Relaxed structures: amorphous SiO2/HfO2 with an oxide layer of 50% B and 50% C

Each slab has the added oxide between SiO2 below and HfO2 above. Learned potentials melted, quenched and relaxed it. DFT then relaxed only its middle, for up to 12 steps.

A slab (B4C4Hf24O110Si24), relaxed in r2SCAN:
166
Lattice="10.5 0 0 0 10.5 0 0 0 30" pbc="T T F"
O 4.816 9.271 5.476
O 5.303 1.534 5.602
O 2.946 6.941 5.699
O 7.318 10.379 5.687
O 1.127 8.597 5.79
O 5.71 4.229 5.903
Si 5.718 0.02 6.049
O 1.994 0.681 6.119
O 5.503 6.865 6.184
Si 4.252 7.87 6.191
O 0.053 6.23 6.266
O 3.381 3.003 6.45
O 7.854 5.862 6.401
Si 1.434 7.113 6.384
O 9.991 10.393 6.393
Si 5.011 2.874 6.484
O 0.699 2.908 6.559
Si 1.025 9.971 6.618
Si 8.499 0.38 6.699
O 8.59 2.023 6.676
Si 6.28 5.552 6.69
Si 2.096 2.129 6.875
Si 9.253 5.872 7.234
Si 9.8 2.844 7.406
O 5.594 0.103 7.672
O 3.852 8.416 7.658
O 9.397 4.352 7.772
O 5.571 2.79 8.028
O 1.685 7.072 8.004
O 1.512 9.627 8.148
O 8.112 10.235 8.142
O 6.005 5.307 8.291
O 2.183 1.842 8.479
O 9.069 6.907 8.497
Si 2.499 8.381 8.54
O 10.091 1.973 8.743
Si 6.66 10.375 8.854
Si 5.738 3.947 9.167
Si 0.982 1.72 9.574
O 6.137 9.054 9.6
O 6.81 1.034 9.978
O 4.415 3.873 10.084
Si 8.992 7.318 10.064
O 2.876 8.245 10.096
O 7.018 3.882 10.191
O 9.722 8.759 10.171
O 0.905 0.318 10.375
O 1.218 2.849 10.691
O 9.805 6.11 10.762
O 7.57 7.477 10.917
Si 6.381 8.602 11.131
Si 10.236 9.977 11.105
O 3.674 5.953 11.314
O 9.074 0.569 11.407
Si 3.461 7.536 11.442
Si 7.483 0.838 11.451
Si 4.199 4.463 11.584
Si 7.111 3.833 11.826
O 4.968 8.104 11.761
O 6.841 9.921 12.003
O 7.254 2.242 12.244
Si 1.481 3.255 12.222
Si 9.8 5.52 12.266
O 3.053 3.646 12.384
O 5.648 4.38 12.351
O 8.345 4.739 12.422
O 0.503 4.489 12.525
O 0.25 9.332 12.483
O 2.331 7.725 12.577
O 10.255 6.815 13.178
Si 0.873 8.034 13.241
O 1.162 2.045 13.273
B 0.263 1.916 14.293
O 9.801 2.785 14.653
O 1.141 8.464 14.758
O 3.863 1.709 15.111
O 0.353 0.847 15.219
O 4.481 6.151 15.49
O 1.108 5.42 15.62
O 9.29 5.508 15.698
C 10.449 5.464 15.655
C 5.435 6.765 15.715
C 3.229 2.245 15.911
O 6.395 7.399 15.909
O 7.903 0.517 16.14
Hf 0.406 9.565 16.184
O 9.346 8.507 16.416
Hf 9.484 2.039 16.528
O 2.549 2.76 16.707
C 6.961 0.322 16.934
O 5.439 3.515 16.948
B 6.452 2.672 17.049
O 6.102 1.285 17.192
O 7.777 3.014 17.157
O 10.377 3.435 17.532
O 1.796 9.564 17.524
O 6.748 9.712 17.555
O 9.982 0.601 17.92
Hf 8.321 8.103 18.034
O 7.958 6.224 18.249
B 2.854 9.334 18.273
O 3.481 8.137 18.423
O 2.967 5.285 18.48
Hf 4.838 4.401 18.657
O 10.464 5.533 18.742
O 5.271 6.496 18.677
Hf 8.695 4.312 18.755
Hf 1.414 4.131 18.883
O 3.601 10.38 18.861
Hf 5.247 8.917 19.23
O 6.731 4.244 19.327
O 9.699 8.349 19.365
O 3.844 2.865 19.472
O 1.329 2.223 19.581
O 7.059 8.223 19.683
Hf 10.145 1.016 19.92
O 9.262 2.762 19.877
Hf 3.313 6.655 20.136
Hf 2.97 1.267 20.194
Hf 6.681 6.239 20.159
Hf 10.473 6.794 20.298
O 1.677 7.687 20.41
O 5.619 0.187 20.512
O 8.112 0.287 20.635
O 1.374 0.049 20.698
O 1.534 5.059 20.686
O 4.855 5.206 20.735
O 8.589 5.466 20.667
O 4.728 7.998 20.808
B 6.838 0.59 20.976
O 3.228 1.129 22.314
O 6.724 1.125 22.316
O 10.229 1.124 22.32
O 3.23 6.378 22.322
O 6.726 6.375 22.325
O 10.225 6.374 22.325
O 10.229 3.848 22.516
O 3.223 3.852 22.517
O 6.724 3.851 22.516
O 3.224 9.103 22.52
O 6.727 9.097 22.515
O 10.226 9.099 22.511
Hf 1.476 4.963 22.809
Hf 4.975 4.965 22.81
Hf 8.478 4.964 22.807
Hf 1.475 10.215 22.801
Hf 4.977 10.212 22.802
Hf 8.475 10.213 22.802
Hf 3.225 2.376 23.902
Hf 6.724 2.377 23.9
Hf 10.226 2.378 23.903
Hf 3.225 7.628 23.906
Hf 6.727 7.626 23.907
Hf 10.226 7.631 23.904
O 1.483 1.082 24.275
O 4.977 1.082 24.274
O 8.469 1.085 24.272
O 1.474 3.522 24.335
O 4.972 3.522 24.33
O 8.477 3.525 24.327
O 1.482 6.335 24.278
O 4.976 6.332 24.284
O 8.478 6.334 24.28
O 1.471 8.775 24.329
O 4.977 8.772 24.328
O 8.477 8.776 24.328

A slab (B4C4Hf24O110Si24), relaxed in r2SCAN:
166
Lattice="10.5 0 0 0 10.5 0 0 0 29" pbc="T T F"
O 3.835 1.949 5.045
O 5.42 7.312 5.044
O 4.566 9.791 5.128
O 7.179 9.641 5.206
O 4.214 4.76 5.292
O 2.009 0.063 5.479
O 0.617 8.298 5.536
O 9.753 10.49 5.537
O 2.869 7.014 5.583
Si 5.799 8.831 5.61
Si 3.579 0.453 5.688
O 0.619 5.64 5.671
Si 4.319 6.324 5.788
O 7.817 1.751 5.895
Si 3.627 3.347 5.891
Si 8.202 0.136 6.018
Si 0.658 9.84 6.033
O 2.006 3.444 6.069
Si 1.352 7.005 6.132
O 9.778 3.491 6.179
Si 0.667 4.243 6.502
Si 8.435 2.931 6.879
O 5.976 8.555 7.203
O 3.978 0.544 7.267
O 4.425 3.103 7.287
O 7.401 4.099 7.402
O 4.625 6.351 7.39
O 0.725 9.852 7.643
O 8.092 10.269 7.612
O 1.272 7.04 7.765
Si 4.677 1.736 8.125
O 0.771 4.534 8.1
O 8.822 2.155 8.246
Si 5.634 7.336 8.216
O 6.238 1.427 8.449
Si 7.788 0.97 8.661
O 6.863 6.361 8.666
Si 7.166 4.79 8.873
Si 1.117 5.893 8.892
Si 0.692 9.953 9.264
O 4.886 7.952 9.486
O 3.945 1.812 9.557
O 5.894 4.091 9.635
O 2.518 5.646 9.747
O 0.12 0.859 9.879
O 8.416 4.595 9.885
O 10.444 6.267 9.892
O 10.28 8.804 9.948
O 2.188 9.778 9.858
O 8.05 0.579 10.19
O 5.34 10.289 10.67
Si 9.935 7.492 10.827
Si 4.504 1.158 10.935
Si 5.029 8.704 10.907
Si 9.402 1.09 10.951
O 8.326 7.494 11.01
Si 5.648 3.869 11.225
Si 2.788 5.209 11.26
O 9.169 2.62 11.389
Si 8.568 4.121 11.449
Si 2.524 9.824 11.459
O 5.362 2.331 11.638
O 4.277 4.742 11.565
O 6.144 7.956 11.748
O 3.589 8.605 11.668
O 3.23 0.745 11.824
O 7.01 4.256 12.009
B 7.475 7.827 12.035
O 1.625 5.166 12.245
O 9.587 0.212 12.28
O 0.162 7.292 12.26
O 9.515 4.951 12.426
O 1.243 9.717 12.355
B 0.09 10.097 12.99
Si 0.054 5.943 13.241
O 7.862 8.048 13.3
O 5.608 10.327 13.846
C 6.419 0.56 14.231
O 10.462 9.853 14.283
O 9.384 6.619 14.418
O 3.889 5.443 14.524
B 8.213 7.376 14.45
O 7.224 1.313 14.601
O 0.946 5.605 14.56
O 10.233 2.785 15.061
C 3.335 4.84 15.327
O 7.786 4.256 15.551
O 7.494 7.453 15.563
C 9.988 1.893 15.743
C 6.71 3.981 15.864
Hf 0.807 9.569 16.046
O 5.619 3.68 16.133
O 2.811 4.181 16.145
O 2.081 0.582 16.202
Hf 0.193 6.542 16.225
O 1.859 7.887 16.266
O 9.729 0.989 16.443
O 9.775 8.322 16.599
Hf 7.831 7.593 17.539
O 9.322 5.943 17.6
O 6.526 6.176 17.946
O 6.763 9.227 17.905
O 1.279 2.668 18.047
O 1.267 5.961 17.977
Hf 2.509 0.859 18.073
O 3.695 6.066 18.062
O 1.125 9.639 18.137
O 3.921 2.322 18.319
O 3.77 9.777 18.318
O 7.299 2.933 18.391
Hf 2.656 7.847 18.376
Hf 2.715 4.276 18.495
B 7.832 3.857 19.209
O 9.28 7.868 19.319
O 9.42 0.79 19.423
Hf 10.325 6.047 19.409
Hf 5.548 9.411 19.414
Hf 5.551 2.649 19.471
O 9.173 4.093 19.483
Hf 5.311 6.156 19.471
Hf 0.031 2.414 19.586
Hf 10.318 9.548 19.637
O 4.146 7.827 19.728
O 4.264 4.314 19.769
O 1.318 7.736 19.942
O 6.146 0.813 19.974
O 1.479 0.891 20.01
O 1.32 4.359 20.002
O 6.827 4.416 20.037
O 6.617 7.768 20.092
O 0.192 2.561 21.662
O 5.438 2.577 21.66
O 0.196 6.064 21.663
O 5.441 6.067 21.661
O 0.189 9.57 21.656
O 5.439 9.565 21.653
O 7.971 6.065 21.85
O 2.716 9.57 21.848
O 2.716 2.571 21.86
O 7.966 2.571 21.855
O 2.719 6.068 21.856
O 7.963 9.566 21.86
Hf 1.601 0.819 22.142
Hf 6.854 0.819 22.142
Hf 1.603 4.319 22.148
Hf 6.85 4.319 22.145
Hf 1.603 7.819 22.14
Hf 6.852 7.814 22.141
Hf 4.187 2.571 23.246
Hf 9.437 2.566 23.244
Hf 4.189 6.069 23.246
Hf 9.436 6.065 23.243
Hf 4.187 9.569 23.236
Hf 9.439 9.566 23.241
O 0.23 0.814 23.616
O 5.479 0.821 23.609
O 0.23 4.314 23.617
O 5.481 4.322 23.62
O 0.231 7.821 23.61
O 5.481 7.819 23.613
O 3.04 0.817 23.667
O 8.29 0.82 23.669
O 3.039 4.322 23.677
O 8.289 4.319 23.672
O 3.04 7.823 23.667
O 8.29 7.812 23.669

A slab (B4C4Hf24O110Si24), relaxed in r2SCAN:
166
Lattice="10.5 0 0 0 10.5 0 0 0 29" pbc="T T F"
O 3.696 0.195 5.026
O 1.957 2.213 5.064
O 0.95 10.071 5.113
O 6.264 9.827 5.226
O 7.103 7.134 5.4
O 8.821 9.131 5.409
Si 2.177 0.62 5.486
O 6.562 4.452 5.494
O 9.173 5.46 5.49
O 1.336 4.87 5.58
O 0.394 7.495 5.741
O 3.919 3.954 5.839
Si 5.102 0.3 5.883
Si 2.313 3.588 5.93
Si 7.601 5.665 5.937
Si 7.304 8.705 5.854
Si 10.387 9.056 5.897
O 5.554 1.892 6.003
Si 0.138 5.901 6.091
Si 5.445 3.518 6.297
O 2.238 0.575 7.095
O 10.259 9.547 7.44
O 4.855 10.169 7.367
O 2.057 3.175 7.478
O 6.982 8.707 7.468
O 7.612 5.646 7.559
O 0.058 5.784 7.705
O 5.776 3.847 7.887
Si 1.889 1.726 8.162
Si 5.565 8.991 8.233
O 4.657 7.613 8.272
O 0.335 1.472 8.559
Si 6.919 4.729 8.691
Si 10.296 10.442 8.768
O 8.78 0.22 9.254
O 2.918 1.33 9.301
Si 0.005 5.882 9.37
O 3.862 5.276 9.503
Si 4.859 6.544 9.532
O 6.329 5.901 9.618
O 7.582 3.65 9.69
O 5.637 9.709 9.688
O 0.814 9.72 9.805
O 9.864 4.523 9.993
O 1.491 5.772 9.973
O 9.82 7.25 10.053
Si 2.701 4.893 10.571
Si 8.439 0.585 10.796
O 2.512 3.284 10.811
Si 8.769 3.651 10.812
Si 2.895 1.712 10.853
O 4.792 7.33 10.913
Si 5.529 0.129 11.026
O 9.131 2.067 11.139
O 6.915 0.913 11.16
O 4.411 1.299 11.265
Si 1.497 9.685 11.287
O 2.903 8.927 11.435
O 8.748 9.588 11.443
Si 9.583 8.147 11.454
O 1.813 0.765 11.65
O 3.073 5.402 12.039
Si 4.277 8.336 12.024
O 0.472 8.725 12.094
O 8.395 4.486 12.175
O 5.306 9.57 12.232
O 8.863 7.123 12.479
Si 8.147 5.805 13.107
O 0.911 3.972 13.231
O 6.547 6.102 13.205
O 5.985 2.831 13.395
O 4.247 7.555 13.439
C 4.842 2.857 13.52
O 3.676 2.864 13.641
Hf 2.597 5.216 13.902
O 1.498 6.827 14.021
Si 5.332 6.557 14.176
C 0.659 3.665 14.432
O 4.45 5.297 14.644
O 8.673 5.623 14.662
O 1.699 9.097 14.724
O 10.084 3.032 14.769
B 1.928 7.739 14.915
O 1.504 4.029 15.341
O 6.501 10.279 15.329
O 5.921 7.402 15.416
O 0.727 0.565 15.561
C 6.725 0.966 15.723
B 1.058 9.777 15.683
O 7.945 1.369 15.816
O 5.785 1.776 16.056
O 2.518 7.319 16.069
Hf 9.848 1.732 16.273
Hf 8.779 6.022 16.587
Hf 6.51 8.68 16.723
O 8.294 7.884 16.808
O 0.641 9.036 16.835
O 0.009 5.981 17.662
O 10.237 2.88 17.777
O 7.649 5.024 17.863
Hf 1.824 7.197 17.901
B 10.44 9.511 17.936
O 6.204 10.393 17.894
O 10.053 0.306 18.017
O 3.459 0.983 18.046
Hf 5.175 1.853 18.05
O 3.061 5.655 18.037
O 5.543 7.577 18.161
O 7.079 2.233 18.781
O 2.627 8.715 18.83
O 10.28 8.487 18.867
O 4.925 3.669 19.127
C 5.247 7.659 19.397
Hf 10.473 1.946 19.511
Hf 7.114 4.053 19.476
B 9.085 8.042 19.466
O 8.016 8.852 19.472
Hf 3.181 4.688 19.648
Hf 10.446 5.139 19.574
Hf 3.325 10.319 19.634
Hf 7.103 0.108 19.686
O 1.415 3.672 19.687
O 9.038 3.745 19.994
O 5.098 6.528 20.044
O 9.046 6.747 19.984
O 5.116 8.781 19.988
O 1.668 0.978 20.11
O 5.169 0.964 20.077
O 1.618 6.268 20.06
O 8.786 1.076 20.204
O 3.45 5.119 21.759
O 6.952 5.119 21.756
O 10.447 5.118 21.758
O 3.443 10.369 21.759
O 6.947 10.369 21.759
O 10.446 10.368 21.76
O 3.451 2.396 21.959
O 6.953 2.397 21.956
O 10.45 2.396 21.957
O 3.45 7.647 21.954
O 6.949 7.646 21.951
O 10.45 7.646 21.954
Hf 1.699 1.284 22.245
Hf 5.202 1.286 22.244
Hf 8.7 1.284 22.245
Hf 1.7 6.535 22.241
Hf 5.199 6.535 22.239
Hf 8.7 6.534 22.238
Hf 3.451 3.87 23.346
Hf 6.953 3.874 23.344
Hf 10.45 3.87 23.346
Hf 3.449 9.122 23.344
Hf 6.948 9.119 23.343
Hf 10.448 9.121 23.344
O 1.701 5.166 23.714
O 5.202 5.167 23.713
O 8.7 5.17 23.717
O 1.697 10.416 23.718
O 5.197 10.417 23.716
O 8.698 10.417 23.72
O 1.699 2.724 23.773
O 5.204 2.726 23.77
O 8.701 2.727 23.77
O 1.699 7.975 23.766
O 5.2 7.975 23.767
O 8.697 7.976 23.763

A slab (B4C4Hf24O110Si24), relaxed in r2SCAN:
166
Lattice="10.5 0 0 0 10.5 0 0 0 30" pbc="T T F"
O 8.274 3.358 5.427
O 6.327 1.685 5.509
O 5.627 4.313 5.743
O 10.084 5.055 5.837
O 4.597 10.316 5.869
O 1.891 0.118 5.968
Si 6.782 3.162 5.999
O 0.167 2.249 6.142
Si 9.652 3.538 6.283
O 1.067 7.062 6.289
O 9.02 7.674 6.309
O 9.786 10.264 6.268
Si 5.993 0.391 6.436
O 7.184 9.766 6.371
O 3.271 8.268 6.508
O 3.303 5.57 6.584
Si 10.114 6.482 6.647
Si 3.222 9.884 6.589
Si 0.534 0.724 6.671
Si 8.67 9.215 6.799
Si 4.653 4.762 7.008
Si 2.508 6.942 7.001
O 6.888 3.154 7.627
O 4.352 3.371 7.845
O 9.363 3.619 7.866
O 5.704 0.952 7.96
O 5.41 5.811 7.974
O 3.261 10.345 8.141
O 9.987 6.098 8.239
O 0.81 0.624 8.3
Si 5.638 2.513 8.433
O 8.748 9.251 8.421
O 2.224 7.022 8.593
Si 9.175 4.836 8.905
O 6.569 7.898 8.919
Si 2.168 0.381 9.19
O 7.698 5.417 9.169
Si 6.348 6.304 9.174
Si 7.681 8.892 9.562
O 2.563 1.789 9.913
O 5.822 2.794 9.996
Si 1.87 6.685 10.11
O 7.104 10.265 10.208
O 9.732 4.172 10.265
O 1.664 5.084 10.319
O 2.269 9.8 10.432
O 5.642 6.128 10.612
O 8.319 8.027 10.773
O 0.576 7.352 10.876
O 3.146 7.131 10.981
Si 0.511 4.37 11.224
O 4.803 10.142 11.344
Si 2.581 2.22 11.493
Si 5.57 2.891 11.598
Si 6.36 10.484 11.635
O 1.224 3.045 11.822
O 3.962 2.995 11.809
Si 3.235 10.014 11.753
O 9.913 0.429 12.124
O 6.338 1.541 12.159
Si 5.806 5.856 12.197
O 6.117 4.251 12.315
O 2.651 0.879 12.409
O 10.431 5.311 12.415
Si 0.259 6.903 12.431
Si 7.996 8.015 12.356
Si 3.167 7.266 12.591
O 7.055 6.751 12.749
O 7.166 9.433 12.655
O 3.263 8.861 12.882
O 4.458 6.358 13.007
O 9.493 7.773 13.025
C 9.663 0.8 13.197
O 1.694 6.945 13.229
O 9.401 1.155 14.27
O 5.58 0.745 15.1
C 5.373 10.108 15.19
O 5.181 8.963 15.259
O 6.909 4.261 15.598
O 8.309 9.131 16.071
C 9.449 9.221 16.218
C 7.066 3.357 16.294
O 0.105 9.306 16.33
O 2.742 10.431 16.383
O 1.611 6.813 16.512
O 2.141 4.473 16.839
O 7.233 2.426 16.981
Hf 2.456 8.531 17.055
O 3.189 2.259 17.163
B 2.811 0.904 17.316
O 0.793 2.491 17.334
B 1.752 5.681 17.305
B 2.011 3.194 17.463
O 4.102 7.751 17.613
B 5.159 7.638 18.422
O 2.696 0.598 18.672
O 1.458 5.874 18.662
O 5.793 6.455 18.747
O 1.678 8.717 18.813
O 8.953 1.052 18.944
O 5.842 8.761 18.893
O 5.604 1.026 19
O 8.932 3.559 19.008
O 9.065 6.265 19.034
O 2.161 3.351 19.054
O 5.581 3.581 19.094
O 9.114 8.76 19.084
Hf 0.061 2.324 19.158
Hf 3.975 2.248 19.369
Hf 7.274 2.222 19.42
Hf 0.21 7.406 19.485
Hf 7.475 7.477 19.5
O 0.492 0.736 20.413
Hf 2.089 4.879 20.511
Hf 5.43 5.019 20.515
O 3.711 5.983 20.457
Hf 2.214 10.013 20.491
Hf 5.525 10.113 20.533
Hf 9.135 10.208 20.51
Hf 9.042 4.845 20.566
O 7.325 0.755 20.824
O 3.824 0.854 20.841
O 7.266 6.016 20.833
O 0.258 3.502 20.906
O 0.35 6.044 20.917
O 3.851 8.848 20.945
O 3.829 3.526 21.006
O 7.367 3.48 21.02
O 0.371 8.77 21.018
O 7.339 8.766 21.017
O 2.079 9.923 22.648
O 5.581 9.927 22.649
O 9.071 9.928 22.649
O 2.08 4.675 22.652
O 5.581 4.679 22.654
O 9.072 4.679 22.654
O 2.083 2.148 22.843
O 5.584 2.15 22.849
O 9.082 2.152 22.847
O 2.082 7.397 22.845
O 5.582 7.4 22.849
O 9.081 7.4 22.847
Hf 0.333 3.263 23.135
Hf 3.833 3.264 23.134
Hf 7.332 3.268 23.138
Hf 0.333 8.512 23.131
Hf 3.834 8.513 23.132
Hf 7.332 8.517 23.135
Hf 2.083 0.676 24.23
Hf 5.583 0.677 24.234
Hf 9.081 0.678 24.233
Hf 2.082 5.927 24.235
Hf 5.583 5.928 24.239
Hf 9.081 5.929 24.238
O 0.331 4.633 24.606
O 3.832 4.633 24.608
O 7.33 4.635 24.616
O 0.33 9.882 24.6
O 3.832 9.882 24.603
O 7.33 9.884 24.611
O 0.334 1.823 24.66
O 3.832 1.823 24.661
O 7.333 1.825 24.661
O 0.333 7.075 24.661
O 3.832 7.075 24.662
O 7.334 7.076 24.663

A slab (B4C4Hf24O110Si24), relaxed in r2SCAN:
166
Lattice="10.5 0 0 0 10.5 0 0 0 30" pbc="T T F"
O 10.432 10.447 5.229
O 2.629 0.649 5.33
O 0.204 5.222 5.327
O 2.8 4.302 5.447
O 7.85 9.579 5.353
O 0.784 2.546 5.508
O 8.093 5.905 5.518
O 5.471 4.987 5.559
O 6.049 7.687 5.712
O 9.876 7.841 5.681
O 5.212 10.276 5.726
Si 1.084 0.961 5.811
Si 1.238 4.073 5.908
Si 9.383 9.387 5.922
O 4.524 2.376 6.043
Si 6.55 6.152 6.025
Si 9.622 6.257 6.028
Si 4.257 4.004 6.142
Si 6.425 9.243 6.11
Si 4.026 0.804 6.199
O 1.032 0.646 7.398
O 1.184 4.244 7.52
O 9.28 9.691 7.527
O 6.723 6.075 7.62
O 9.85 6.064 7.646
O 3.598 0.367 7.732
O 4.113 4.438 7.699
O 6.734 9.429 7.712
Si 2.177 0.593 8.521
Si 0.467 5.274 8.54
Si 8.024 10.09 8.476
O 7.815 1.216 8.566
O 5.628 2.714 8.846
Si 4.732 4.031 9.127
Si 6.388 6.44 9.124
O 2.24 2.05 9.178
O 1.56 6.285 9.216
O 5.369 7.682 9.396
Si 6.848 1.997 9.616
O 1.873 10.056 9.736
O 10.391 4.384 9.772
O 5.661 5.157 9.766
O 7.728 6.628 10.005
O 8.072 9.456 9.951
O 3.629 3.844 10.291
O 6.121 0.86 10.499
O 7.663 3.088 10.503
Si 2.764 2.528 10.617
Si 1.89 6.663 10.775
Si 4.8 7.848 10.918
O 3.458 6.956 11.048
O 1.109 8.002 11.162
Si 1.196 9.603 11.16
O 3.66 1.405 11.32
Si 0.447 4.141 11.291
O 4.528 9.404 11.27
O 10.16 10.075 11.258
Si 4.938 0.451 11.514
O 1.476 2.904 11.499
Si 8.682 9.473 11.453
Si 7.498 6.754 11.615
O 1.268 5.482 11.704
O 5.975 7.283 11.906
Si 8.067 3.693 11.966
O 8.517 7.955 12.072
O 9.672 3.743 12.18
O 7.625 5.25 12.23
O 7.974 0.021 12.448
O 1.888 10.139 12.517
O 5.535 0.736 12.986
O 7.458 2.626 13.028
Si 7.096 1.051 13.333
Hf 1.988 10.266 14.473
O 5.319 8.738 14.589
O 4.556 5.13 14.82
C 6.146 7.944 14.767
O 7.325 0.789 14.89
O 3.143 1.259 14.935
O 6.976 7.152 14.958
O 2.434 8.442 15.04
O 0.378 0.452 15.396
O 9.859 3.445 15.734
B 8.594 3.425 15.845
C 4.619 4.974 15.965
B 3.49 1.888 16.091
O 7.352 3.337 16.058
B 2.71 8.431 16.379
O 4.793 1.844 16.532
Hf 6.69 1.334 16.663
Hf 0.263 1.786 16.73
O 2.497 2.556 16.828
O 2.571 9.673 17.021
O 4.684 4.808 17.117
O 3.076 7.308 17.053
O 6.605 9.798 17.207
O 8.621 8.851 17.391
O 8.852 1.63 17.51
C 7.406 8.973 17.746
O 8.833 5.927 17.826
O 1.146 1.231 18.44
C 8.563 4.924 18.487
O 1.945 4.781 18.709
O 1.036 8.115 18.723
O 6.996 8.196 18.717
O 6.559 1.496 18.757
O 7.382 4.505 18.802
O 9.518 4.048 18.91
Hf 2.783 6.697 18.917
Hf 2.634 2.793 19.007
Hf 9.603 7.798 19.012
Hf 2.207 9.951 19.001
Hf 8.299 2.307 19.396
O 3.575 0.943 19.533
O 4.637 6.217 19.61
O 3.652 8.595 19.6
O 4.416 3.337 19.891
O 9.625 6.312 20.236
Hf 5.534 8.074 20.239
O 9.326 9.336 20.172
Hf 0.537 4.926 20.318
O 9.48 1.148 20.356
Hf 5.359 1.464 20.409
Hf 5.862 4.754 20.413
B 10.105 10.42 20.44
O 1.531 3.083 20.663
O 1.775 6.415 20.716
O 0.973 10.211 20.686
O 6.882 2.883 20.835
O 6.144 10.084 20.775
O 6.807 6.528 20.911
O 0.197 4.77 22.348
O 5.337 8.22 22.26
O 5.353 4.918 22.351
O 2.639 8.315 22.523
O 0.246 1.261 22.613
O 5.451 1.349 22.581
O 2.717 4.853 22.583
O 0.194 8.232 22.566
O 2.656 1.197 22.669
Hf 1.816 3.061 22.81
Hf 1.61 6.515 22.829
Hf 6.643 10.01 22.816
O 7.911 4.554 22.872
Hf 1.528 10.011 22.893
Hf 6.852 6.38 23
O 7.887 8.406 23.044
O 7.962 0.921 23.468
Hf 4.126 8.288 23.938
Hf 6.764 2.859 23.959
Hf 9.49 4.739 24.056
Hf 4.246 4.989 24.092
Hf 9.549 8.081 24.094
Hf 4.178 1.102 24.19
Hf 9.723 1.402 24.189
O 0.487 3.065 24.336
O 3.403 3.066 24.261
O 0.296 6.491 24.398
O 2.983 6.606 24.427
O 5.475 6.818 24.374
O 5.422 9.825 24.386
O 8.356 6.431 24.517
O 2.872 9.948 24.499
O 10.395 9.976 24.542
O 8.574 3.011 24.898
O 5.935 4.344 24.878
O 5.704 1.792 25.198

A slab (B4C4Hf24O110Si24), relaxed in r2SCAN:
166
Lattice="10.5 0 0 0 10.5 0 0 0 30" pbc="T T F"
O 8.019 7.15 5.45
O 6.321 9.27 5.556
O 5.318 6.712 5.702
O 4.869 4.063 5.843
O 8.17 0.663 5.905
Si 6.573 7.713 6.028
O 5.598 1.404 6.077
O 0.346 6.641 6.097
Si 6.651 0.181 6.342
O 3.066 2.214 6.255
O 2.818 5.676 6.349
Si 4.449 5.534 6.443
O 0.367 1.914 6.494
Si 9.285 6.987 6.489
Si 4.62 2.615 6.575
O 8.524 3.012 6.675
Si 9.27 1.555 6.771
O 1.88 10.378 6.821
Si 1.857 1.486 7.053
Si 1.638 6.504 7.099
O 9.398 8.479 7.141
O 8.886 5.684 7.371
O 2.342 7.92 7.419
O 6.735 7.722 7.648
Si 8.494 4.187 7.787
O 6.513 10.289 7.94
O 4.791 5.529 8.038
O 9.37 0.597 8.094
Si 1.972 9.331 8.054
O 4.869 2.918 8.177
Si 9.541 9.507 8.397
O 7.057 4.287 8.488
O 2.27 1.735 8.64
O 1.124 5.967 8.566
O 9.59 3.572 8.815
Si 5.484 4.293 8.832
Si 6.81 8.898 8.758
O 0.569 9.319 8.89
O 3.149 9.835 9.046
O 8.32 9.069 9.383
O 5.801 8.627 9.928
Si 0.855 6.127 10.113
Si 2.086 2.147 10.177
O 10.293 7.31 10.32
O 7.468 1.779 10.379
O 0.491 2.103 10.429
Si 9.994 3.368 10.407
O 5.328 4.424 10.423
O 0.087 4.837 10.642
O 2.579 3.603 10.652
Si 2.886 9.976 10.698
O 2.921 1.06 11.023
O 2.159 6.13 11.089
O 1.465 9.44 11.277
C 6.923 1.777 11.411
Si 5.327 8.368 11.431
B 9.641 7.286 11.522
O 8.422 6.677 11.599
O 5.073 6.805 11.598
O 3.994 9.237 11.589
Si 5.233 5.227 11.831
O 9.353 3.235 11.943
Si 2.414 4.692 11.862
O 6.368 1.766 12.428
O 6.414 8.917 12.479
O 3.871 4.748 12.585
O 10.295 7.791 12.613
Si 0.607 9.214 12.624
O 6.615 4.999 12.658
O 9.886 10.272 12.799
O 1.204 4.355 12.897
Si 7.873 5.984 12.98
Si 10.128 3.973 13.224
B 7.262 8.528 13.467
O 9.123 5.194 13.626
O 7.365 7.223 13.896
O 1.635 9.266 13.881
B 9.014 10.364 13.867
O 7.99 9.499 14.067
O 1.338 1.05 14.43
O 10.264 3.134 14.592
B 1.963 10.351 14.657
O 9.16 0.855 14.778
Si 0.029 1.655 15.179
O 2.874 10.218 15.66
O 4.852 7.931 16.032
O 6.651 1.952 16.064
O 1.904 7.465 16.299
O 9.994 9.27 16.298
C 6.825 0.853 16.421
O 8.247 7.848 16.582
C 1.796 6.261 16.698
O 0.256 1.506 16.763
O 2.865 5.541 16.764
O 6.965 10.241 16.794
Hf 3.324 8.825 16.921
C 9.216 8.569 16.97
O 0.646 5.827 17.056
Hf 6.29 7.807 17.329
O 5.8 5.987 17.902
Hf 0.095 0.114 18.188
O 4.929 9.124 18.243
O 9.454 8.674 18.284
O 1.824 9.387 18.388
O 8.997 3.631 18.525
O 5.182 3.718 18.508
Hf 3.737 5.185 18.595
O 1.906 4.177 18.752
Hf 7.135 4.594 18.825
O 8.862 0.663 18.877
Hf 10.463 5.09 18.899
O 8.644 6.052 19.05
O 3.216 7 19.229
O 6.967 7.827 19.398
O 0.592 1.519 19.631
O 7.056 2.363 19.751
O 3.568 1.658 19.999
Hf 9.025 2.228 20
O 0.335 6.799 19.982
Hf 8.974 7.838 20.088
Hf 1.85 8.307 20.102
Hf 1.963 2.811 20.215
Hf 5.44 8.883 20.185
Hf 5.168 2.735 20.254
O 0.005 9.306 20.55
O 0.051 3.97 20.618
O 3.667 4.279 20.597
O 6.756 4.682 20.666
O 3.495 9.374 20.699
O 6.883 9.984 20.735
O 1.779 3.066 22.271
O 5.274 3.067 22.274
O 8.784 3.069 22.273
O 1.774 8.317 22.266
O 5.284 8.318 22.267
O 8.778 8.319 22.266
O 1.783 0.345 22.454
O 5.277 0.346 22.459
O 8.78 0.345 22.46
O 1.78 5.591 22.464
O 5.279 5.593 22.462
O 8.777 5.594 22.462
Hf 0.03 9.726 22.747
Hf 3.529 9.727 22.745
Hf 7.029 9.728 22.748
Hf 0.028 4.475 22.756
Hf 3.529 4.474 22.756
Hf 7.028 4.477 22.753
Hf 1.781 1.81 23.852
Hf 5.278 1.81 23.855
Hf 8.782 1.81 23.853
Hf 1.779 7.061 23.851
Hf 5.28 7.062 23.85
Hf 8.779 7.065 23.851
O 0.033 3.103 24.231
O 3.525 3.101 24.23
O 7.029 3.104 24.224
O 0.028 8.355 24.221
O 3.526 8.351 24.213
O 7.031 8.357 24.222
O 0.032 0.661 24.273
O 3.529 0.657 24.28
O 7.029 0.663 24.276
O 0.027 5.913 24.279
O 3.531 5.911 24.282
O 7.027 5.914 24.28
